Relaxed structures: Immm Ti3B4(001) on P63/mmc NiSb(10-10)

8 cells of Ti3B4(001) on 4 of NiSb(10-10), with [010] along [1-21-3]; the film is strained by +2.5% and −1.2% in the plane and +0.3% along its normal. The learned potential PET-MAD placed the film on the substrate, for up to three pairs of terminations. DFT then relaxed up to 6 Å on each side of the interface, with the rest of the substrate held and the rest of the film rigid, and the same atoms of each slab alone.

The interface (64 B, 32 Ni, 32 Sb and 48 Ti atoms), relaxed in r2SCAN+rVV10:
176
Lattice="3.9148 5.1015 0 -11.7445 5.1015 0 0 0 40.32" pbc="T T F"
Sb 0.001 1.274 7.231
Sb -7.829 6.376 7.231
Sb -3.914 6.376 7.231
Sb 0.001 6.376 7.231
Ni -1.957 2.518 8.39
Ni -9.788 5.131 8.392
Ni -5.874 5.131 8.392
Ni -1.959 5.131 8.392
Ni 1.956 5.131 8.392
Ni -9.787 7.62 8.39
Ni -5.872 7.62 8.39
Ni -1.957 7.62 8.39
Sb -7.83 3.825 9.315
Sb -3.916 3.825 9.315
Sb -0.001 3.825 9.315
Sb -7.83 8.927 9.315
Sb -1.958 1.275 10.591
Sb -9.787 6.377 10.591
Sb -5.872 6.377 10.591
Sb -1.958 6.377 10.591
Ni -3.914 2.559 11.665
Ni 0.001 2.559 11.665
Ni -7.83 5.094 11.664
Ni -3.915 5.094 11.664
Ni -0.001 5.094 11.664
Ni -7.829 7.66 11.665
Ni -3.914 7.66 11.665
Ni -7.83 10.195 11.664
Sb -5.872 3.826 12.785
Sb -1.957 3.826 12.785
Sb 1.957 3.826 12.785
Sb -5.872 8.928 12.785
Sb 0 1.275 13.915
Sb -7.83 6.377 13.915
Sb -3.915 6.377 13.915
Sb 0 6.377 13.915
Ni -5.858 2.571 15.049
Ni -1.968 2.566 15.021
Ni -9.775 5.089 15.022
Ni -1.978 5.11 15.031
Ni -5.85 7.648 15.03
Ni -5.883 5.085 15.05
Ni 1.962 5.114 15.051
Ni -9.789 7.643 15.052
Sb -0.006 3.832 16.129
Sb -7.821 8.926 16.133
Sb -7.848 3.824 16.241
Sb -3.891 3.833 16.241
Sb -1.941 1.336 17.31
Sb -9.791 6.322 17.311
Sb -5.861 6.331 17.286
Sb -1.958 6.433 17.285
Ni 0.051 5.208 18.301
Ni -7.866 7.555 18.306
Ni -0.071 2.548 18.408
Ni -11.663 5.11 18.412
Ni -3.892 2.592 18.543
Ni -7.842 5.068 18.54
Ni -3.909 5.136 18.485
Ni -3.907 7.629 18.489
Sb 1.96 3.824 19.096
Sb -5.861 3.838 19.542
Sb -1.761 4.144 19.495
Sb -6.051 8.626 19.504
Ti -6.098 6.132 21.203
Ti -1.691 6.656 21.204
Ti -1.173 2.135 21.264
Ti -8.016 3.543 21.297
Ti -3.695 4.149 21.297
Ti 0.717 4.797 21.283
Ti -10.531 5.556 21.261
Ti -8.508 8.003 21.283
B -3.41 1.907 22.053
B 0.995 2.571 22.087
B -5.854 3.845 22.092
B -1.461 4.456 22.085
B 2.959 5.121 22.087
B -8.296 5.785 22.052
B -3.896 6.396 22.051
B -6.33 8.338 22.087
B -2.193 0.959 22.938
B -4.641 2.86 22.912
B -0.242 3.504 22.921
B -7.065 4.832 22.911
B -2.681 5.433 22.911
B -9.513 6.734 22.936
B -5.11 7.359 22.911
B -7.549 9.291 22.922
Ti 0.02 1.296 23.817
Ti -2.436 3.195 23.793
Ti 1.977 3.846 23.801
Ti -9.269 4.498 23.793
Ti -4.874 5.124 23.795
Ti -0.476 5.747 23.799
Ti -7.315 7.047 23.799
Ti -2.917 7.669 23.794
B -2.186 0.973 24.703
B -4.631 2.885 24.691
B -0.229 3.526 24.699
B -7.074 4.808 24.691
B -2.673 5.437 24.692
B -9.519 6.72 24.702
B -5.117 7.357 24.691
B -7.561 9.268 24.699
B -3.409 1.93 25.61
B 0.998 2.572 25.617
B -5.853 3.846 25.607
B -1.452 4.482 25.611
B 2.956 5.121 25.617
B -8.296 5.763 25.61
B -3.895 6.397 25.605
B -6.338 8.313 25.611
Ti -1.204 2.252 26.346
Ti -8.055 3.527 26.346
Ti -3.65 4.165 26.346
Ti 0.754 4.803 26.346
Ti -10.501 5.441 26.346
Ti -6.097 6.078 26.346
Ti -1.693 6.716 26.346
Ti -8.544 7.991 26.346
Ti -3.406 1.933 28.112
Ti 0.999 2.57 28.112
Ti -5.852 3.846 28.112
Ti -1.448 4.483 28.112
Ti 2.956 5.121 28.112
Ti -8.299 5.759 28.112
Ti -3.895 6.396 28.112
Ti -6.342 8.309 28.112
B -1.202 2.253 28.845
B -8.053 3.529 28.845
B -3.649 4.167 28.845
B 0.755 4.804 28.845
B -10.5 5.442 28.845
B -6.096 6.08 28.845
B -1.692 6.717 28.845
B -8.543 7.993 28.845
B 0.02 1.296 29.758
B -2.426 3.209 29.758
B 1.978 3.847 29.758
B -9.278 4.485 29.758
B -4.873 5.123 29.758
B -0.469 5.76 29.758
B -7.32 7.036 29.758
B -2.916 7.673 29.758
Ti -2.182 0.978 30.654
Ti -4.629 2.891 30.654
Ti -0.225 3.528 30.654
Ti -7.076 4.804 30.654
Ti -2.671 5.441 30.654
Ti -9.522 6.717 30.654
Ti -5.118 7.354 30.654
Ti -7.565 9.268 30.654
B 0.02 1.297 31.524
B -2.427 3.21 31.524
B 1.977 3.848 31.524
B -9.278 4.486 31.524
B -4.874 5.123 31.524
B -0.47 5.761 31.524
B -7.321 7.036 31.524
B -2.917 7.674 31.524
B -1.203 2.254 32.458
B -8.054 3.53 32.458
B -3.65 4.167 32.458
B 0.754 4.805 32.458
B -10.501 5.443 32.458
B -6.097 6.08 32.458
B -1.692 6.718 32.458
B -8.543 7.994 32.458
Ti -3.406 1.936 33.125
Ti 0.998 2.574 33.125
Ti -5.853 3.849 33.125
Ti -1.449 4.487 33.125
Ti 2.955 5.125 33.125
Ti -8.3 5.762 33.125
Ti -3.896 6.4 33.125
Ti -6.343 8.313 33.125

The strained slab of Immm Ti3B4(001) alone (64 B and 48 Ti atoms), relaxed in r2SCAN+rVV10:
112
Lattice="3.9148 5.1015 0 -11.7445 5.1015 0 0 0 25.6" pbc="T T F"
Ti -1.197 2.256 6.913
Ti -8.048 3.531 6.914
Ti -3.644 4.169 6.913
Ti 0.76 4.806 6.914
Ti -10.495 5.444 6.913
Ti -6.091 6.082 6.913
Ti -1.687 6.72 6.913
Ti -8.538 7.995 6.913
B -3.399 1.937 7.605
B 1.005 2.574 7.605
B -5.846 3.85 7.605
B -1.442 4.487 7.605
B 2.962 5.125 7.605
B -8.293 5.763 7.605
B -3.889 6.401 7.605
B -6.335 8.314 7.605
B -2.176 0.98 8.506
B -4.623 2.893 8.506
B -0.219 3.531 8.506
B -7.069 4.806 8.506
B -2.665 5.444 8.506
B -9.516 6.72 8.506
B -5.112 7.357 8.506
B -7.559 9.27 8.506
Ti 0.026 1.299 9.382
Ti -2.421 3.212 9.382
Ti 1.984 3.85 9.382
Ti -9.272 4.487 9.382
Ti -4.868 5.125 9.382
Ti -0.463 5.763 9.382
Ti -7.314 7.038 9.382
Ti -2.91 7.676 9.382
B -2.176 0.98 10.275
B -4.623 2.893 10.275
B -0.219 3.531 10.275
B -7.07 4.806 10.275
B -2.665 5.444 10.275
B -9.516 6.719 10.275
B -5.112 7.357 10.275
B -7.559 9.27 10.275
B -3.399 1.937 11.195
B 1.005 2.575 11.195
B -5.846 3.85 11.195
B -1.442 4.488 11.195
B 2.962 5.125 11.195
B -8.293 5.763 11.195
B -3.889 6.401 11.195
B -6.335 8.314 11.195
Ti -1.197 2.256 11.917
Ti -8.048 3.531 11.917
Ti -3.644 4.169 11.917
Ti 0.76 4.806 11.917
Ti -10.495 5.444 11.917
Ti -6.091 6.082 11.917
Ti -1.687 6.72 11.917
Ti -8.538 7.995 11.917
Ti -3.399 1.936 13.684
Ti 1.005 2.574 13.684
Ti -5.846 3.849 13.684
Ti -1.442 4.487 13.684
Ti 2.962 5.125 13.684
Ti -8.293 5.762 13.684
Ti -3.889 6.4 13.684
Ti -6.335 8.313 13.684
B -1.196 2.257 14.417
B -8.047 3.532 14.417
B -3.643 4.17 14.417
B 0.762 4.808 14.417
B -10.494 5.446 14.417
B -6.089 6.083 14.417
B -1.685 6.721 14.417
B -8.536 7.996 14.417
B 0.027 1.3 15.33
B -2.42 3.213 15.33
B 1.984 3.851 15.33
B -9.271 4.489 15.33
B -4.867 5.126 15.33
B -0.463 5.764 15.33
B -7.314 7.039 15.33
B -2.91 7.677 15.33
Ti -2.176 0.981 16.225
Ti -4.623 2.894 16.225
Ti -0.218 3.532 16.225
Ti -7.069 4.807 16.225
Ti -2.665 5.445 16.225
Ti -9.516 6.72 16.225
Ti -5.112 7.358 16.225
Ti -7.559 9.271 16.225
B 0.026 1.301 17.096
B -2.421 3.214 17.096
B 1.983 3.852 17.096
B -9.272 4.489 17.096
B -4.868 5.127 17.096
B -0.463 5.765 17.096
B -7.314 7.04 17.096
B -2.91 7.678 17.096
B -1.197 2.258 18.03
B -8.048 3.533 18.03
B -3.644 4.171 18.03
B 0.761 4.809 18.03
B -10.494 5.446 18.03
B -6.09 6.084 18.03
B -1.686 6.722 18.03
B -8.537 7.997 18.03
Ti -3.4 1.94 18.697
Ti 1.004 2.578 18.697
Ti -5.847 3.853 18.697
Ti -1.443 4.491 18.697
Ti 2.962 5.128 18.697
Ti -8.294 5.766 18.697
Ti -3.889 6.404 18.697
Ti -6.336 8.317 18.697
